Relaxed structures from a DFT study of SiH2CH3 adsorbed on Sc/Si-terminated ScSi(010) (axes c < a < b)

They can include metastable forms and reference structures, such as a clean host or a free molecule. Learned potentials proposed many of the starting structures, and made any amorphous part.

A slab (CH5Sc32Si33), relaxed in rev-vdW-DF2 with the first 32 atoms held:
71
Lattice="10.8048 0 0 -0.896 10.7675 0 0 0 25" pbc="T T F"
Sc 0.619 0.673 6
Sc 6.022 0.673 6
Sc 3.096 3.365 6
Sc 8.499 3.365 6
Sc 0.171 6.057 6
Sc 5.574 6.057 6
Sc 2.648 8.749 6
Sc 8.051 8.749 6
Si 3.321 0.673 6.562
Si 8.723 0.673 6.562
Si 0.395 3.365 6.562
Si 5.798 3.365 6.562
Si 2.873 6.057 6.562
Si 8.275 6.057 6.562
Si -0.053 8.749 6.562
Si 5.35 8.749 6.562
Si 4.559 2.019 8.182
Si 9.961 2.019 8.182
Si 1.634 4.711 8.182
Si 7.036 4.711 8.182
Si 4.111 7.403 8.182
Si 9.514 7.403 8.182
Si 1.186 10.095 8.182
Si 6.588 10.095 8.182
Sc 1.858 2.019 8.744
Sc 7.26 2.019 8.744
Sc 4.335 4.711 8.744
Sc 9.738 4.711 8.744
Sc 1.41 7.403 8.744
Sc 6.812 7.403 8.744
Sc 3.887 10.095 8.744
Sc 9.289 10.095 8.744
Sc 4.559 2.018 10.938
Sc 9.961 2.018 10.938
Sc 1.644 4.702 10.928
Sc 7.044 4.719 10.947
Sc 4.111 7.403 10.938
Sc 9.513 7.401 10.945
Sc 1.179 10.086 10.949
Sc 6.579 10.104 10.929
Si 1.857 2.011 11.498
Si 7.263 2.03 11.5
Si 4.346 4.714 11.499
Si 9.745 4.709 11.497
Si 1.412 7.395 11.501
Si 6.811 7.411 11.498
Si 3.88 10.092 11.499
Si 9.282 10.095 11.501
Si 0.197 6.03 13.113
Si 8.023 8.772 13.115
Si 0.614 0.664 13.159
Si 6.015 0.679 13.156
Si 3.104 3.359 13.155
Si 8.504 3.381 13.162
Si 5.589 6.062 13.159
Si 2.641 8.742 13.162
Sc 3.314 0.666 13.586
Sc 8.713 0.681 13.581
Sc 0.404 3.36 13.575
Sc 5.804 3.372 13.586
Sc 2.882 6.047 13.578
Sc 5.345 8.756 13.579
Sc 8.329 6.116 13.67
Sc -0.094 8.703 13.66
H 8.533 6.404 15.717
Si 9.627 7.507 15.986
H 0.537 5.782 16.631
H 8.75 8.36 16.885
C -0.047 6.535 17.185
H 0.667 7.226 17.659
H 10.198 6.024 17.982

A slab (CH5Sc32Si33), relaxed in rev-vdW-DF2 with the first 32 atoms held:
71
Lattice="10.8048 0 0 -0.896 10.7675 0 0 0 25" pbc="T T F"
Sc 0.619 0.673 6
Sc 6.022 0.673 6
Sc 3.096 3.365 6
Sc 8.499 3.365 6
Sc 0.171 6.057 6
Sc 5.574 6.057 6
Sc 2.648 8.749 6
Sc 8.051 8.749 6
Si 3.321 0.673 6.562
Si 8.723 0.673 6.562
Si 0.395 3.365 6.562
Si 5.798 3.365 6.562
Si 2.873 6.057 6.562
Si 8.275 6.057 6.562
Si -0.053 8.749 6.562
Si 5.35 8.749 6.562
Si 4.559 2.019 8.182
Si 9.961 2.019 8.182
Si 1.634 4.711 8.182
Si 7.036 4.711 8.182
Si 4.111 7.403 8.182
Si 9.514 7.403 8.182
Si 1.186 10.095 8.182
Si 6.588 10.095 8.182
Sc 1.858 2.019 8.744
Sc 7.26 2.019 8.744
Sc 4.335 4.711 8.744
Sc 9.738 4.711 8.744
Sc 1.41 7.403 8.744
Sc 6.812 7.403 8.744
Sc 3.887 10.095 8.744
Sc 9.289 10.095 8.744
Sc 4.558 2.018 10.938
Sc 9.961 2.018 10.937
Sc 1.644 4.702 10.928
Sc 7.044 4.719 10.947
Sc 4.11 7.402 10.938
Sc 9.512 7.402 10.945
Sc 1.179 10.087 10.949
Sc 6.579 10.103 10.928
Si 1.857 2.011 11.5
Si 7.262 2.03 11.499
Si 4.346 4.714 11.501
Si 9.746 4.71 11.498
Si 1.411 7.395 11.501
Si 6.81 7.41 11.498
Si 3.879 10.093 11.498
Si 9.282 10.095 11.501
Si 0.198 6.03 13.114
Si 8.022 8.772 13.113
Si 0.614 0.664 13.162
Si 6.015 0.68 13.155
Si 3.104 3.359 13.156
Si 8.504 3.38 13.158
Si 5.59 6.063 13.162
Si 2.64 8.743 13.159
Sc 3.314 0.666 13.586
Sc 8.712 0.681 13.578
Sc 0.403 3.361 13.579
Sc 5.804 3.372 13.586
Sc 2.882 6.048 13.581
Sc 5.344 8.757 13.576
Sc 8.332 6.114 13.669
Sc -0.094 8.702 13.661
H 8.62 6.322 15.716
Si 9.627 7.506 15.986
H 7.762 9.055 16.66
H -0.245 6.7 16.871
C 8.571 8.538 17.202
H 9.199 9.307 17.677
H 8.12 7.928 17.999

A slab (CH5Sc32Si33), relaxed in rev-vdW-DF2 with the first 32 atoms held:
71
Lattice="10.8048 0 0 -0.896 10.7675 0 0 0 25" pbc="T T F"
Sc 0.619 0.673 6
Sc 6.022 0.673 6
Sc 3.096 3.365 6
Sc 8.499 3.365 6
Sc 0.171 6.057 6
Sc 5.574 6.057 6
Sc 2.648 8.749 6
Sc 8.051 8.749 6
Si 3.321 0.673 6.562
Si 8.723 0.673 6.562
Si 0.395 3.365 6.562
Si 5.798 3.365 6.562
Si 2.873 6.057 6.562
Si 8.275 6.057 6.562
Si -0.053 8.749 6.562
Si 5.35 8.749 6.562
Si 4.559 2.019 8.182
Si 9.961 2.019 8.182
Si 1.634 4.711 8.182
Si 7.036 4.711 8.182
Si 4.111 7.403 8.182
Si 9.514 7.403 8.182
Si 1.186 10.095 8.182
Si 6.588 10.095 8.182
Sc 1.858 2.019 8.744
Sc 7.26 2.019 8.744
Sc 4.335 4.711 8.744
Sc 9.738 4.711 8.744
Sc 1.41 7.403 8.744
Sc 6.812 7.403 8.744
Sc 3.887 10.095 8.744
Sc 9.289 10.095 8.744
Sc 9.974 2.011 10.913
Sc 7.027 4.713 10.92
Sc 4.115 7.398 10.945
Sc 9.509 7.421 10.947
Sc 1.18 10.101 10.947
Sc 6.589 10.073 10.938
Sc 4.542 2.025 10.954
Sc 1.653 4.706 10.956
Si 7.237 1.988 11.436
Si 1.852 2.033 11.543
Si 4.344 4.7 11.542
Si 9.762 4.739 11.457
Si 1.41 7.4 11.495
Si 6.815 7.396 11.522
Si 3.886 10.099 11.491
Si 9.283 10.104 11.517
Si 8.496 3.353 12.883
Si 6.025 0.677 13.144
Si 0.615 0.678 13.175
Si 3.103 3.366 13.219
Si 0.179 6.056 13.154
Si 5.581 6.052 13.173
Si 2.648 8.749 13.159
Si 8.049 8.758 13.18
Sc 3.331 0.666 13.595
Sc 8.711 0.739 13.603
Sc 8.296 5.984 13.641
Sc 2.868 6.064 13.595
Sc -0.053 8.744 13.587
Sc 5.347 8.756 13.582
Sc 0.263 3.373 13.701
Sc 5.949 3.364 13.713
H 7.275 2.89 15.444
H 9.69 2.954 15.412
Si 8.446 3.968 15.578
C 8.486 4.094 17.492
H 7.582 4.614 17.846
H 9.36 4.687 17.807
H 8.537 3.112 17.986

A slab (CH5Sc32Si33), relaxed in rev-vdW-DF2 with the first 32 atoms held:
71
Lattice="10.8048 0 0 -0.896 10.7675 0 0 0 25" pbc="T T F"
Sc 0.619 0.673 6
Sc 6.022 0.673 6
Sc 3.096 3.365 6
Sc 8.499 3.365 6
Sc 0.171 6.057 6
Sc 5.574 6.057 6
Sc 2.648 8.749 6
Sc 8.051 8.749 6
Si 3.321 0.673 6.562
Si 8.723 0.673 6.562
Si 0.395 3.365 6.562
Si 5.798 3.365 6.562
Si 2.873 6.057 6.562
Si 8.275 6.057 6.562
Si -0.053 8.749 6.562
Si 5.35 8.749 6.562
Si 4.559 2.019 8.182
Si 9.961 2.019 8.182
Si 1.634 4.711 8.182
Si 7.036 4.711 8.182
Si 4.111 7.403 8.182
Si 9.514 7.403 8.182
Si 1.186 10.095 8.182
Si 6.588 10.095 8.182
Sc 1.858 2.019 8.744
Sc 7.26 2.019 8.744
Sc 4.335 4.711 8.744
Sc 9.738 4.711 8.744
Sc 1.41 7.403 8.744
Sc 6.812 7.403 8.744
Sc 3.887 10.095 8.744
Sc 9.289 10.095 8.744
Sc 4.556 2.015 10.933
Sc 9.95 2.019 10.939
Sc 1.632 4.707 10.938
Sc 7.038 4.713 10.933
Sc 4.114 7.403 10.939
Sc 9.524 7.405 10.937
Sc 1.184 10.082 10.937
Sc 6.587 10.104 10.939
Si 1.856 2.014 11.478
Si 7.249 2.027 11.511
Si 4.336 4.709 11.524
Si 9.736 4.712 11.504
Si 1.418 7.394 11.511
Si 6.817 7.404 11.478
Si 3.886 10.094 11.505
Si 9.287 10.095 11.492
Si 0.618 0.672 13.15
Si 3.07 3.331 13.12
Si 5.604 6.085 13.117
Si 8.05 8.749 13.149
Si 6.015 0.686 13.164
Si 8.484 3.369 13.161
Si 0.179 6.054 13.163
Si 2.651 8.739 13.162
Sc 3.314 0.67 13.576
Sc 8.724 0.671 13.577
Sc 0.391 3.358 13.581
Sc 8.274 6.062 13.58
Sc -0.055 8.75 13.574
Sc 5.354 8.75 13.585
Sc 5.751 3.409 13.675
Sc 2.916 6.016 13.677
H 5.359 3.877 15.634
Si 4.178 4.899 15.921
H 2.657 3.018 16.633
H 5.032 5.798 16.802
C 3.198 3.818 17.165
H 2.449 4.439 17.682
H 3.839 3.352 17.927

A slab (CH5Sc32Si33), relaxed in rev-vdW-DF2 with the first 32 atoms held:
71
Lattice="10.8048 0 0 -0.896 10.7675 0 0 0 25" pbc="T T F"
Sc 0.619 0.673 6
Sc 6.022 0.673 6
Sc 3.096 3.365 6
Sc 8.499 3.365 6
Sc 0.171 6.057 6
Sc 5.574 6.057 6
Sc 2.648 8.749 6
Sc 8.051 8.749 6
Si 3.321 0.673 6.562
Si 8.723 0.673 6.562
Si 0.395 3.365 6.562
Si 5.798 3.365 6.562
Si 2.873 6.057 6.562
Si 8.275 6.057 6.562
Si -0.053 8.749 6.562
Si 5.35 8.749 6.562
Si 4.559 2.019 8.182
Si 9.961 2.019 8.182
Si 1.634 4.711 8.182
Si 7.036 4.711 8.182
Si 4.111 7.403 8.182
Si 9.514 7.403 8.182
Si 1.186 10.095 8.182
Si 6.588 10.095 8.182
Sc 1.858 2.019 8.744
Sc 7.26 2.019 8.744
Sc 4.335 4.711 8.744
Sc 9.738 4.711 8.744
Sc 1.41 7.403 8.744
Sc 6.812 7.403 8.744
Sc 3.887 10.095 8.744
Sc 9.289 10.095 8.744
Sc 4.556 2.014 10.933
Sc 9.961 2.022 10.939
Sc 1.629 4.707 10.933
Sc 9.52 7.411 10.939
Sc 1.189 10.095 10.939
Sc 6.595 10.102 10.939
Sc 7.032 4.722 10.956
Sc 4.122 7.4 10.956
Si 1.857 2.018 11.494
Si 7.262 2.025 11.495
Si 4.314 4.688 11.463
Si 9.741 4.715 11.502
Si 1.416 7.405 11.495
Si 6.824 7.416 11.502
Si 3.891 10.098 11.502
Si 9.292 10.098 11.493
Si 6.021 0.686 13.148
Si 5.55 6.031 13.141
Si 0.184 6.057 13.148
Si 8.075 8.775 13.148
Si 0.619 0.673 13.158
Si 3.099 3.368 13.156
Si 8.5 3.371 13.157
Si 2.654 8.751 13.158
Sc 3.316 0.681 13.576
Sc 8.721 0.675 13.581
Sc 0.403 3.361 13.576
Sc 5.8 3.375 13.575
Sc 2.882 6.06 13.576
Sc 8.281 6.084 13.629
Sc -0.051 8.748 13.582
Sc 5.376 8.758 13.628
Si 6.206 6.747 15.314
H 7.753 6.576 15.621
H 5.913 8.274 15.622
H 4.671 5.083 16.393
C 5.377 5.846 16.76
H 6.128 5.342 17.387
H 4.815 6.554 17.39
